Relaxed surfaces of Al2O3 (Cc)

Miller indices refer to the conventional cell with roughly a = 9.2 Å, b = 5.3 Å, c = 5.8 Å, beta = 121.8°. A slab's termination, or an adsorbate's site, needn't be the most stable one. Unless it was free, the lattice is the bulk crystal's, which may come from another functional.

A (201) slab (40 Al and 60 O atoms), relaxed in r2SCAN with the first 36 atoms held:
100
Lattice="9.6267 0 0 -3.1261 10.5168 0 0 0 26.3612" pbc="T T F"
Al 5.044 4.036 11.361
Al 3.481 9.294 11.361
O 8.2 4.373 11.557
O 6.637 9.631 11.557
O 3.295 3.866 11.683
O 1.732 9.125 11.683
O 8.507 1.716 11.936
Al -0.179 3.248 11.864
O 6.944 6.975 11.936
Al -1.742 8.507 11.864
Al 8.856 0.096 12.605
Al 7.293 5.354 12.605
O 2.058 1.538 12.802
O 0.495 6.797 12.802
O 5.736 4.541 12.927
O 4.173 9.8 12.927
Al 2.489 3.161 13.108
Al 0.926 8.42 13.108
O 0.863 3.93 13.181
O -0.7 9.189 13.181
Al 1.834 0.22 13.849
Al 0.271 5.479 13.849
O 4.991 0.557 14.046
O 3.428 5.816 14.046
O 0.086 0.051 14.172
O -1.477 5.309 14.172
O 3.734 3.159 14.425
Al 4.676 4.691 14.352
O 2.171 8.418 14.425
Al 3.113 9.95 14.352
Al 4.084 1.539 15.094
Al 2.521 6.797 15.094
O 6.912 2.981 15.29
O 5.349 8.24 15.29
O 2.527 0.726 15.416
O 0.964 5.984 15.416
O 4.977 9.876 7.636
O 0.521 3.885 7.827
O -0.911 9.113 7.822
O 4.168 7.011 8.029
Al 5.251 8.286 8.033
O 5.742 1.273 8.1
O 1.001 1.159 8.282
Al 2.286 0.164 8.397
Al 7.244 0.572 8.439
Al 0.578 5.389 8.523
O -0.765 6.33 8.567
Al 0.179 2.528 8.787
Al -1.356 7.859 8.877
O 3.503 3.046 9.079
O 1.911 8.316 9.134
O 8.149 2.022 9.151
O 6.51 7.814 9.182
Al 4.65 1.821 9.275
Al 3.04 7.058 9.309
O 2.059 5.56 9.51
O 3.608 0.338 9.57
Al 2.45 3.894 10.073
Al 0.868 9.205 10.102
O 6.96 0.101 10.296
O 0.849 3.16 10.428
O 5.363 5.34 10.357
O -0.688 8.442 10.473
Al 5.718 6.973 10.556
Al 7.27 1.828 10.658
O 4.106 7.756 10.731
O 5.644 2.464 10.774
Al 7.323 4.598 15.536
Al 5.752 9.853 15.546
O 7.285 0.135 15.7
O 5.711 5.361 15.685
Al 6.661 1.68 16.347
Al 5.105 6.916 16.297
O 4.925 1.532 16.69
O 3.38 6.805 16.668
Al 1.446 0.899 16.808
O 0.501 2.369 16.841
Al -0.038 6.209 16.839
O -0.867 7.745 16.836
O -1.137 4.801 16.895
O -2.72 9.957 16.925
Al -0.743 3.255 17.761
O 6.057 7.176 17.828
Al -2.25 8.392 17.752
O 7.34 2.361 17.913
O 2.703 4.361 17.894
O 2.481 1.434 18.147
Al 2.703 6.055 18.191
O 1.029 6.722 18.196
O 1.167 9.704 18.215
Al 4.191 0.888 18.26
Al 1.708 3.058 18.299
Al 0.196 8.335 18.396
Al 6.124 2.975 19.051
O 0.251 3.467 19.134
Al 5.46 6.093 19.1
O -1.337 8.551 19.191
O 6.268 4.632 19.327
O 3.862 6.451 19.412
O 4.985 1.841 19.458

A (201) slab (20 Al and 30 O atoms), relaxed in r2SCAN with the first 18 atoms held:
50
Lattice="5.4858 0 0 2.7429 9.2277 0 0 0 26.4871" pbc="T T F"
Al 2.321 5.819 10.999
O 3.521 4.48 11.071
Al 5.174 4.353 11.74
O 4.598 7.475 11.936
O 5.51 2.629 12.062
Al 3.165 8.351 12.243
O 7.45 7.012 12.316
Al 5.797 6.886 12.984
O 3.631 0.78 13.181
O 5.461 5.162 13.307
Al 5.064 1.655 13.487
O 0.779 0.317 13.56
Al 2.431 0.19 14.228
O 1.855 3.312 14.425
O 5.51 7.694 14.551
Al 5.908 4.188 14.731
O 4.707 2.849 14.804
Al 3.054 2.723 15.473
O 2.233 7.227 7.364
O 4.869 6.324 7.531
Al 6.074 7.411 7.783
Al 3.275 5.962 8.024
O 2.808 4.352 8.286
O 1.315 0.079 8.394
O 6.47 8.709 8.923
Al 2.758 8.399 9.063
Al 2.657 0.85 9.17
O 4.079 2.055 9.555
Al 2.923 3.448 9.696
O 2.98 6.761 9.694
O 1.687 2.184 9.926
Al 5.566 1.759 10.457
O 6.37 4.956 10.705
O 0.062 0.054 10.804
O 3.544 5.777 15.614
O 2.685 0.988 15.854
Al 4.971 6.641 15.899
O 6.208 5.356 16.061
Al 2.377 5.313 16.776
O 2.744 3.531 17.069
Al 5.958 9.168 17.188
O 4.851 7.803 17.283
O 7.671 8.934 17.275
O 2.559 6.197 18.22
Al 3.245 7.75 18.236
Al 2.167 2.442 18.269
O 3.319 1.174 18.56
O 6.021 2.337 18.584
Al 5.137 0.872 18.742
O 3.251 8.863 19.56

A (001) slab (24 Al and 36 O atoms), relaxed in r2SCAN with the first 24 atoms held:
60
Lattice="5.572 0 0 -0.171 9.5501 0 0 0 28.1222" pbc="T T F"
Al 1.439 2.822 11.694
Al 4.139 7.597 11.694
Al 4.16 4.307 11.809
Al 1.289 9.082 11.809
O 1.881 1.193 12.319
O 4.581 5.968 12.319
O 5.427 3.205 12.417
O 2.661 3.777 12.406
O 2.556 7.98 12.417
O 5.362 8.552 12.406
Al 2.36 1.332 14.061
Al 5.06 6.107 14.061
Al 5.19 3.009 14.176
Al 2.319 7.784 14.176
O 3.984 1.793 14.686
O 1.112 6.568 14.686
O 1.216 2.492 14.784
O 4.872 4.567 14.773
O 3.916 7.267 14.784
O 2.001 9.342 14.773
Al 4.112 1.31 16.428
Al 1.24 6.085 16.428
Al 1.261 2.796 16.543
Al 3.962 7.571 16.543
O 0.634 5.344 6.382
Al 4.925 4.421 6.877
O 3.329 4.886 7.185
Al 1.968 6.048 7.193
O 2.121 7.73 7.453
O 5.25 2.895 7.642
O 4.525 9.427 7.631
Al 4.07 1.441 7.9
O 2.719 2.431 8.152
Al 2.661 4.032 8.936
O 1.98 5.761 9.076
Al 2.319 7.573 9.143
Al 5.111 9.134 9.227
Al 5.378 2.921 9.417
O 4.914 1.277 9.724
O 4.164 4.079 10.021
O 3.91 7.929 9.97
O 1.141 8.682 10.01
O 1.328 3.355 10.064
O 1.701 4.436 16.972
O 4.417 9.27 17.011
O 2.493 1.647 17.068
O 5.282 6.537 17.114
O 2.5 6.965 17.145
O 5.181 2.527 17.229
Al 2.289 4.78 18.706
Al 4.228 2.985 18.769
Al 2.318 1.309 18.883
O 4.104 4.76 18.891
Al 5.166 6.248 18.919
Al 4.9 9.294 18.863
O 1.064 0.298 19.212
O 2.415 3.048 19.181
O 4.068 1.221 19.253
O 4.465 7.737 19.381
O 1.081 5.633 19.487
